Relaxed structures from a DFT study of SiMe3Cl adsorbed on TiN(111), with a full layer of O in the places of the next N, and H on one O in three

They can include metastable forms and reference structures, such as a clean host or a free molecule. Learned potentials proposed many of the starting structures, and made any amorphous part.

A slab (C3ClH13N36O24SiTi48), relaxed in r2SCAN+rVV10 with the first 48 atoms held:
126
Lattice="10.3475 0 0 -5.1737 8.9612 0 0 0 31" pbc="T T F"
O 1.725 0 5
O 6.898 0 5
O -0.862 1.494 5
O 4.311 1.494 5
O 1.725 2.987 5
O 6.898 2.987 5
O -0.862 4.481 5
O 4.311 4.481 5
O -3.449 5.974 5
O 1.725 5.974 5
O -0.862 7.468 5
O 4.311 7.468 5
Ti 3.449 0 5.95
Ti 8.623 0 5.95
Ti 0.862 1.494 5.95
Ti 6.036 1.494 5.95
Ti -1.725 2.987 5.95
Ti 3.449 2.987 5.95
Ti 0.862 4.481 5.95
Ti 6.036 4.481 5.95
Ti -1.725 5.974 5.95
Ti 3.449 5.974 5.95
Ti -4.311 7.468 5.95
Ti 0.862 7.468 5.95
N 0 0 7.17
N 5.174 0 7.17
N 2.587 1.494 7.17
N 7.761 1.494 7.17
N 0 2.987 7.17
N 5.174 2.987 7.17
N -2.587 4.481 7.17
N 2.587 4.481 7.17
N 0 5.974 7.17
N 5.174 5.974 7.17
N -2.587 7.468 7.17
N 2.587 7.468 7.17
Ti 1.725 0 8.389
Ti 6.898 0 8.389
Ti -0.862 1.494 8.389
Ti 4.311 1.494 8.389
Ti 1.725 2.987 8.389
Ti 6.898 2.987 8.389
Ti -0.862 4.481 8.389
Ti 4.311 4.481 8.389
Ti -3.449 5.974 8.389
Ti 1.725 5.974 8.389
Ti -0.862 7.468 8.389
Ti 4.311 7.468 8.389
N 0.861 1.498 9.616
N 6.035 1.498 9.617
N -1.72 2.988 9.616
N 3.454 2.987 9.616
N 0.86 4.477 9.614
N 6.034 4.477 9.614
N -1.726 5.978 9.616
N 3.447 5.978 9.616
N -4.307 7.468 9.615
N 0.866 7.468 9.616
N -1.726 8.957 9.613
N 3.446 8.958 9.613
Ti 5.173 0 10.839
Ti 2.588 1.492 10.838
Ti 7.761 1.492 10.84
Ti 2.587 4.479 10.838
Ti 7.76 4.479 10.84
Ti 0 5.973 10.838
Ti 5.173 5.973 10.837
Ti 5.172 8.96 10.836
Ti 0.001 2.989 10.856
Ti 5.175 2.99 10.858
Ti -2.586 7.469 10.857
Ti 2.587 7.47 10.857
N -0.86 1.502 12.067
N 4.316 1.501 12.07
N 1.713 2.989 12.067
N 6.886 2.987 12.072
N -0.857 4.47 12.071
N 4.318 4.469 12.07
N -3.444 5.981 12.067
N 1.729 5.982 12.068
N -0.875 7.468 12.07
N 4.299 7.468 12.068
N -3.441 8.95 12.065
N 1.731 8.95 12.07
Ti 0.899 1.426 13.236
Ti 3.489 5.904 13.247
Ti 5.963 7.468 13.244
Ti 3.488 0.068 13.264
Ti 8.665 0.071 13.257
Ti 6.077 1.424 13.251
Ti 3.367 2.986 13.251
Ti 8.542 2.989 13.254
Ti 0.903 4.552 13.258
Ti 6.077 4.554 13.259
Ti -1.686 5.909 13.256
Ti 0.781 7.469 13.251
O 2.581 1.489 14.274
O 7.761 1.489 14.276
O 2.585 4.478 14.273
O 7.758 4.478 14.273
O 0 5.971 14.272
O 5.171 5.976 14.273
O -0.002 8.959 14.272
O 5.175 8.956 14.274
O 0.002 2.984 14.381
O 5.171 2.985 14.385
O -2.591 7.466 14.375
O 2.583 7.463 14.381
H 0.023 2.968 15.344
H 5.17 2.98 15.347
H 2.587 7.445 15.344
H -2.611 7.457 15.348
H 4.603 7.403 16.212
H 1.159 1.218 16.275
C 0.826 1.284 17.313
C 4.382 7.612 17.26
H 3.475 8.224 17.323
H -0.135 1.807 17.353
Cl -2.796 7.47 17.589
H 4.201 6.665 17.772
H 1.561 1.865 17.873
Si -4.553 8.543 18.024
C -4.673 8.579 19.879
H 9.953 0.164 20.188
H 1.367 0.114 20.322
H 5.613 7.57 20.291

A slab (C3ClH13N36O24SiTi48), relaxed in r2SCAN+rVV10 with the first 48 atoms held:
126
Lattice="10.3475 0 0 -5.1737 8.9612 0 0 0 31" pbc="T T F"
O 1.725 0 5
O 6.898 0 5
O -0.862 1.494 5
O 4.311 1.494 5
O 1.725 2.987 5
O 6.898 2.987 5
O -0.862 4.481 5
O 4.311 4.481 5
O -3.449 5.974 5
O 1.725 5.974 5
O -0.862 7.468 5
O 4.311 7.468 5
Ti 3.449 0 5.95
Ti 8.623 0 5.95
Ti 0.862 1.494 5.95
Ti 6.036 1.494 5.95
Ti -1.725 2.987 5.95
Ti 3.449 2.987 5.95
Ti 0.862 4.481 5.95
Ti 6.036 4.481 5.95
Ti -1.725 5.974 5.95
Ti 3.449 5.974 5.95
Ti -4.311 7.468 5.95
Ti 0.862 7.468 5.95
N 0 0 7.17
N 5.174 0 7.17
N 2.587 1.494 7.17
N 7.761 1.494 7.17
N 0 2.987 7.17
N 5.174 2.987 7.17
N -2.587 4.481 7.17
N 2.587 4.481 7.17
N 0 5.974 7.17
N 5.174 5.974 7.17
N -2.587 7.468 7.17
N 2.587 7.468 7.17
Ti 1.725 0 8.389
Ti 6.898 0 8.389
Ti -0.862 1.494 8.389
Ti 4.311 1.494 8.389
Ti 1.725 2.987 8.389
Ti 6.898 2.987 8.389
Ti -0.862 4.481 8.389
Ti 4.311 4.481 8.389
Ti -3.449 5.974 8.389
Ti 1.725 5.974 8.389
Ti -0.862 7.468 8.389
Ti 4.311 7.468 8.389
N 0.861 1.498 9.615
N 6.034 1.497 9.616
N -1.72 2.988 9.616
N 3.453 2.987 9.617
N 0.861 4.478 9.614
N 6.034 4.477 9.614
N -1.726 5.978 9.616
N 3.447 5.978 9.616
N -4.307 7.468 9.615
N 0.866 7.468 9.616
N -1.726 8.958 9.614
N 3.447 8.958 9.613
Ti 0 0 10.836
Ti 5.173 0 10.84
Ti 2.586 1.492 10.84
Ti 7.76 1.493 10.837
Ti 2.587 4.48 10.839
Ti 7.76 4.48 10.838
Ti -0.001 5.974 10.838
Ti 5.172 5.973 10.838
Ti 0.002 2.99 10.857
Ti 5.175 2.989 10.858
Ti -2.586 7.47 10.856
Ti 2.588 7.47 10.857
N -0.857 1.502 12.067
N 4.316 1.502 12.07
N 1.712 2.987 12.07
N 6.885 2.987 12.07
N -0.855 4.47 12.069
N 4.317 4.471 12.071
N -3.443 5.981 12.066
N 1.73 5.983 12.069
N -0.874 7.468 12.071
N 4.298 7.466 12.065
N -3.441 8.952 12.068
N 1.729 8.95 12.068
Ti 8.543 2.989 13.247
Ti 5.959 7.47 13.236
Ti 3.491 0.071 13.261
Ti 8.66 0.064 13.251
Ti 0.902 1.423 13.25
Ti 6.079 1.423 13.252
Ti 3.368 2.987 13.251
Ti 0.904 4.552 13.258
Ti 6.077 4.554 13.258
Ti -1.683 5.905 13.251
Ti 3.488 5.908 13.257
Ti 0.786 7.468 13.257
O 2.583 1.49 14.276
O 7.764 1.489 14.273
O 2.585 4.477 14.272
O 7.759 4.478 14.272
O -0.002 5.97 14.271
O 5.174 5.976 14.274
O -0.002 8.96 14.273
O 5.169 8.956 14.273
O -0.002 2.988 14.38
O 5.173 2.985 14.384
O -2.59 7.462 14.38
O 2.588 7.467 14.377
H -0.02 2.983 15.344
H 5.17 2.978 15.347
H -2.614 7.441 15.344
H 2.594 7.48 15.349
H 9.294 1.26 16.208
H 5.667 7.332 16.273
C -0.74 1.353 17.249
H 0.248 1.825 17.289
C 5.901 7.594 17.306
H -3.512 8.164 17.334
Cl 2.725 7.643 17.605
H 8.893 1.991 17.772
H 6.041 6.671 17.872
Si 4.537 8.63 18.022
C 4.646 8.729 19.875
H 0.396 0.272 20.17
H 8.982 0.331 20.291
H 4.645 7.735 20.326

A slab (C3ClH13N36O24SiTi48), relaxed in r2SCAN+rVV10 with the first 48 atoms held:
126
Lattice="10.3475 0 0 -5.1737 8.9612 0 0 0 31" pbc="T T F"
O 1.725 0 5
O 6.898 0 5
O -0.862 1.494 5
O 4.311 1.494 5
O 1.725 2.987 5
O 6.898 2.987 5
O -0.862 4.481 5
O 4.311 4.481 5
O -3.449 5.974 5
O 1.725 5.974 5
O -0.862 7.468 5
O 4.311 7.468 5
Ti 3.449 0 5.95
Ti 8.623 0 5.95
Ti 0.862 1.494 5.95
Ti 6.036 1.494 5.95
Ti -1.725 2.987 5.95
Ti 3.449 2.987 5.95
Ti 0.862 4.481 5.95
Ti 6.036 4.481 5.95
Ti -1.725 5.974 5.95
Ti 3.449 5.974 5.95
Ti -4.311 7.468 5.95
Ti 0.862 7.468 5.95
N 0 0 7.17
N 5.174 0 7.17
N 2.587 1.494 7.17
N 7.761 1.494 7.17
N 0 2.987 7.17
N 5.174 2.987 7.17
N -2.587 4.481 7.17
N 2.587 4.481 7.17
N 0 5.974 7.17
N 5.174 5.974 7.17
N -2.587 7.468 7.17
N 2.587 7.468 7.17
Ti 1.725 0 8.389
Ti 6.898 0 8.389
Ti -0.862 1.494 8.389
Ti 4.311 1.494 8.389
Ti 1.725 2.987 8.389
Ti 6.898 2.987 8.389
Ti -0.862 4.481 8.389
Ti 4.311 4.481 8.389
Ti -3.449 5.974 8.389
Ti 1.725 5.974 8.389
Ti -0.862 7.468 8.389
Ti 4.311 7.468 8.389
N 0.861 1.497 9.616
N 6.035 1.497 9.616
N -1.72 2.987 9.616
N 3.453 2.988 9.616
N 0.86 4.477 9.614
N 6.034 4.477 9.614
N -1.726 5.978 9.616
N 3.447 5.978 9.616
N -4.307 7.468 9.616
N 0.867 7.468 9.616
N -1.727 8.958 9.613
N 3.447 8.957 9.614
Ti 5.173 -0.001 10.838
Ti 2.586 1.493 10.838
Ti 7.76 1.492 10.838
Ti -2.587 4.479 10.838
Ti 2.587 4.479 10.838
Ti -0.001 5.974 10.838
Ti 5.173 5.973 10.838
Ti -5.173 8.96 10.839
Ti 0.001 2.989 10.857
Ti 5.175 2.989 10.857
Ti -2.586 7.47 10.857
Ti 2.588 7.47 10.857
N -0.858 1.502 12.068
N 4.316 1.501 12.068
N 1.713 2.987 12.069
N 6.886 2.987 12.069
N -0.856 4.47 12.069
N 4.319 4.47 12.069
N -3.444 5.982 12.068
N 1.73 5.982 12.069
N -0.875 7.467 12.069
N 4.298 7.468 12.07
N 1.731 8.95 12.07
N -3.443 8.95 12.069
Ti 0.903 1.426 13.247
Ti 6.078 1.425 13.249
Ti 3.372 2.986 13.247
Ti 5.957 7.467 13.249
Ti 3.488 0.068 13.254
Ti 8.664 0.071 13.259
Ti 8.543 2.987 13.252
Ti 0.902 4.551 13.257
Ti 6.077 4.551 13.26
Ti -1.684 5.905 13.252
Ti 3.49 5.904 13.251
Ti 0.781 7.468 13.252
O 2.586 1.49 14.279
O 7.759 1.49 14.271
O 2.585 4.475 14.271
O 7.759 4.477 14.271
O -0.001 5.97 14.271
O 5.173 5.971 14.271
O -5.173 8.96 14.272
O -0.004 8.959 14.272
O -0.004 2.985 14.382
O 5.175 2.986 14.382
O -2.588 7.461 14.382
O 2.585 7.464 14.385
H 0.006 2.994 15.347
H 5.179 2.962 15.346
H -2.61 7.459 15.347
H 2.582 7.458 15.348
H 1.473 0.028 16.311
H 4.429 1.239 16.309
H 1.891 3.182 16.301
C 4.376 1.495 17.371
C 1.706 3.019 17.366
C -3.454 8.906 17.374
H 4.839 2.471 17.548
H -2.839 8.018 17.55
H 0.631 2.936 17.553
H 4.963 0.753 17.916
Si 2.601 1.488 17.928
H 2.062 3.903 17.9
H -4.39 8.77 17.918
Cl 2.602 1.496 20.008

A slab (C3ClH13N36O24SiTi48), relaxed in rev-vdW-DF2 with the first 48 atoms held:
126
Lattice="10.362 0 0 -5.181 8.9737 0 0 0 31.0434" pbc="T T F"
O 1.727 0 5.007
O 6.908 0 5.007
O -0.863 1.496 5.007
O 4.317 1.496 5.007
O 1.727 2.991 5.007
O 6.908 2.991 5.007
O -0.863 4.487 5.007
O 4.317 4.487 5.007
O -3.454 5.982 5.007
O 1.727 5.982 5.007
O -0.863 7.479 5.007
O 4.317 7.479 5.007
Ti 3.454 0 5.958
Ti 8.635 0 5.958
Ti 0.863 1.496 5.958
Ti 6.045 1.496 5.958
Ti -1.727 2.991 5.958
Ti 3.454 2.991 5.958
Ti 0.863 4.487 5.958
Ti 6.045 4.487 5.958
Ti -1.727 5.982 5.958
Ti 3.454 5.982 5.958
Ti -4.317 7.479 5.958
Ti 0.863 7.479 5.958
N 0 0 7.18
N 5.181 0 7.18
N 2.591 1.496 7.18
N 7.772 1.496 7.18
N 0 2.991 7.18
N 5.181 2.991 7.18
N -2.591 4.487 7.18
N 2.591 4.487 7.18
N 0 5.982 7.18
N 5.181 5.982 7.18
N -2.591 7.479 7.18
N 2.591 7.479 7.18
Ti 1.727 0 8.401
Ti 6.908 0 8.401
Ti -0.863 1.496 8.401
Ti 4.317 1.496 8.401
Ti 1.727 2.991 8.401
Ti 6.908 2.991 8.401
Ti -0.863 4.487 8.401
Ti 4.317 4.487 8.401
Ti -3.454 5.982 8.401
Ti 1.727 5.982 8.401
Ti -0.863 7.479 8.401
Ti 4.317 7.479 8.401
N 0.862 1.5 9.629
N 6.043 1.5 9.63
N -1.723 2.992 9.629
N 3.459 2.992 9.629
N 0.861 4.484 9.627
N 6.043 4.483 9.627
N -1.728 5.986 9.629
N 3.452 5.987 9.629
N -4.313 7.479 9.628
N 0.867 7.479 9.629
N -1.729 8.97 9.627
N 3.452 8.97 9.627
Ti 5.18 0 10.854
Ti 10.361 -0.001 10.851
Ti 2.591 1.495 10.852
Ti 7.772 1.495 10.854
Ti 0.002 2.993 10.871
Ti 5.183 2.994 10.873
Ti -2.591 4.486 10.854
Ti 2.591 4.486 10.853
Ti 0 5.982 10.853
Ti 5.18 5.982 10.852
Ti -2.589 7.48 10.872
Ti 2.591 7.481 10.871
N -0.861 1.505 12.081
N 4.322 1.504 12.085
N 1.715 2.993 12.082
N 6.895 2.992 12.086
N -0.858 4.477 12.085
N 4.324 4.476 12.085
N -3.448 5.99 12.081
N 1.731 5.991 12.082
N -0.876 7.479 12.084
N 4.305 7.479 12.083
N -3.446 8.963 12.08
N 1.734 8.963 12.085
Ti 3.492 0.066 13.28
Ti 8.677 0.071 13.274
Ti 0.901 1.428 13.254
Ti 6.085 1.426 13.268
Ti 3.372 2.99 13.268
Ti 8.555 2.993 13.27
Ti 0.904 4.559 13.274
Ti 6.085 4.56 13.276
Ti -1.689 5.919 13.273
Ti 3.494 5.914 13.265
Ti 0.783 7.479 13.268
Ti 5.973 7.479 13.262
O 2.585 1.492 14.3
O 7.772 1.492 14.302
O 2.589 4.484 14.299
O 7.769 4.484 14.299
O 0 5.98 14.298
O 5.179 5.984 14.299
O -5.179 8.97 14.3
O -0.001 8.971 14.298
O 0 2.989 14.406
O 5.179 2.989 14.41
O -2.594 7.476 14.401
O 2.587 7.474 14.406
H 0.015 2.98 15.379
H 5.178 2.984 15.382
H -2.599 7.462 15.385
H 2.584 7.459 15.38
H 1.228 1.205 16.345
H 4.67 7.391 16.282
C 4.472 7.583 17.347
C 0.92 1.26 17.399
H 3.553 8.186 17.444
H -0.041 1.797 17.471
Cl -2.696 7.444 17.627
H 4.314 6.618 17.851
H 1.68 1.831 17.952
Si -4.463 8.517 18.103
C -4.555 8.535 19.97
H 10.089 0.107 20.296
H 1.503 0.058 20.408
H 5.75 7.515 20.375

A slab (C3ClH13N36O24SiTi48), relaxed in vdW-DF2 with the first 48 atoms held:
126
Lattice="10.6041 0 0 -5.3021 9.1834 0 0 0 31.7688" pbc="T T F"
O 1.768 0 5.124
O 7.069 0 5.124
O -0.883 1.531 5.124
O 4.418 1.531 5.124
O 1.768 3.061 5.124
O 7.069 3.061 5.124
O -0.883 4.592 5.124
O 4.418 4.592 5.124
O -3.535 6.122 5.124
O 1.768 6.122 5.124
O -0.883 7.653 5.124
O 4.418 7.653 5.124
Ti 3.534 0 6.098
Ti 8.837 0 6.098
Ti 0.883 1.531 6.098
Ti 6.186 1.531 6.098
Ti -1.768 3.061 6.098
Ti 3.534 3.061 6.098
Ti 0.883 4.592 6.098
Ti 6.186 4.592 6.098
Ti -1.768 6.122 6.098
Ti 3.534 6.122 6.098
Ti -4.418 7.653 6.098
Ti 0.883 7.653 6.098
N 0 0 7.348
N 5.302 0 7.348
N 2.651 1.531 7.348
N 7.953 1.531 7.348
N 0 3.061 7.348
N 5.302 3.061 7.348
N -2.651 4.592 7.348
N 2.651 4.592 7.348
N 0 6.122 7.348
N 5.302 6.122 7.348
N -2.651 7.653 7.348
N 2.651 7.653 7.348
Ti 1.768 0 8.597
Ti 7.069 0 8.597
Ti -0.883 1.531 8.597
Ti 4.418 1.531 8.597
Ti 1.768 3.061 8.597
Ti 7.069 3.061 8.597
Ti -0.883 4.592 8.597
Ti 4.418 4.592 8.597
Ti -3.535 6.122 8.597
Ti 1.768 6.122 8.597
Ti -0.883 7.653 8.597
Ti 4.418 7.653 8.597
N 0.882 1.535 9.852
N 6.184 1.536 9.853
N -1.763 3.062 9.853
N 3.54 3.062 9.853
N 0.881 4.588 9.85
N 6.183 4.588 9.851
N -1.769 6.127 9.852
N 3.532 6.127 9.852
N -4.413 7.653 9.852
N 0.888 7.654 9.853
N -1.769 9.179 9.85
N 3.532 9.179 9.85
Ti 5.301 0 11.098
Ti 2.652 1.53 11.097
Ti 7.954 1.53 11.099
Ti 0.002 3.064 11.13
Ti 5.304 3.066 11.132
Ti -2.651 4.59 11.099
Ti 2.651 4.59 11.098
Ti -0.001 6.121 11.097
Ti 5.301 6.122 11.097
Ti -2.649 7.656 11.132
Ti 2.652 7.656 11.131
Ti 5.301 9.182 11.095
N -0.881 1.538 12.363
N 4.422 1.537 12.367
N 1.757 3.063 12.364
N 7.059 3.062 12.368
N -0.878 4.583 12.367
N 4.424 4.582 12.367
N -3.53 6.128 12.363
N 1.771 6.129 12.364
N -0.895 7.654 12.366
N 4.408 7.653 12.364
N -3.527 9.175 12.362
N 1.773 9.174 12.366
Ti 3.581 0.079 13.595
Ti 8.887 0.083 13.587
Ti 0.927 1.453 13.565
Ti 6.234 1.451 13.579
Ti 3.44 3.061 13.581
Ti 8.744 3.064 13.582
Ti 0.93 4.676 13.588
Ti 6.233 4.677 13.59
Ti -1.722 6.048 13.585
Ti 3.582 6.043 13.577
Ti 0.791 7.655 13.579
Ti 6.102 7.655 13.573
O 2.646 1.527 14.609
O 7.955 1.527 14.611
O 2.649 4.59 14.608
O 7.951 4.59 14.608
O 0 6.12 14.607
O 5.301 6.124 14.609
O -5.3 9.18 14.609
O -0.001 9.182 14.608
O 0 3.06 14.72
O 5.3 3.06 14.724
O 2.647 7.65 14.721
O -2.653 7.651 14.714
H 0.009 3.055 15.691
H 5.299 3.055 15.694
H -2.655 7.638 15.692
H 2.639 7.638 15.691
H 1.24 1.233 16.737
H 4.782 7.592 16.684
C 4.593 7.788 17.74
C 0.925 1.285 17.78
H -0.031 1.819 17.839
H 3.673 8.377 17.834
Cl -2.786 7.658 18.034
H 4.444 6.832 18.247
H 1.672 1.858 18.335
Si -4.579 8.742 18.499
C -4.687 8.779 20.378
H 10.322 0.14 20.691
H 1.482 0.096 20.816
H 5.86 7.77 20.792
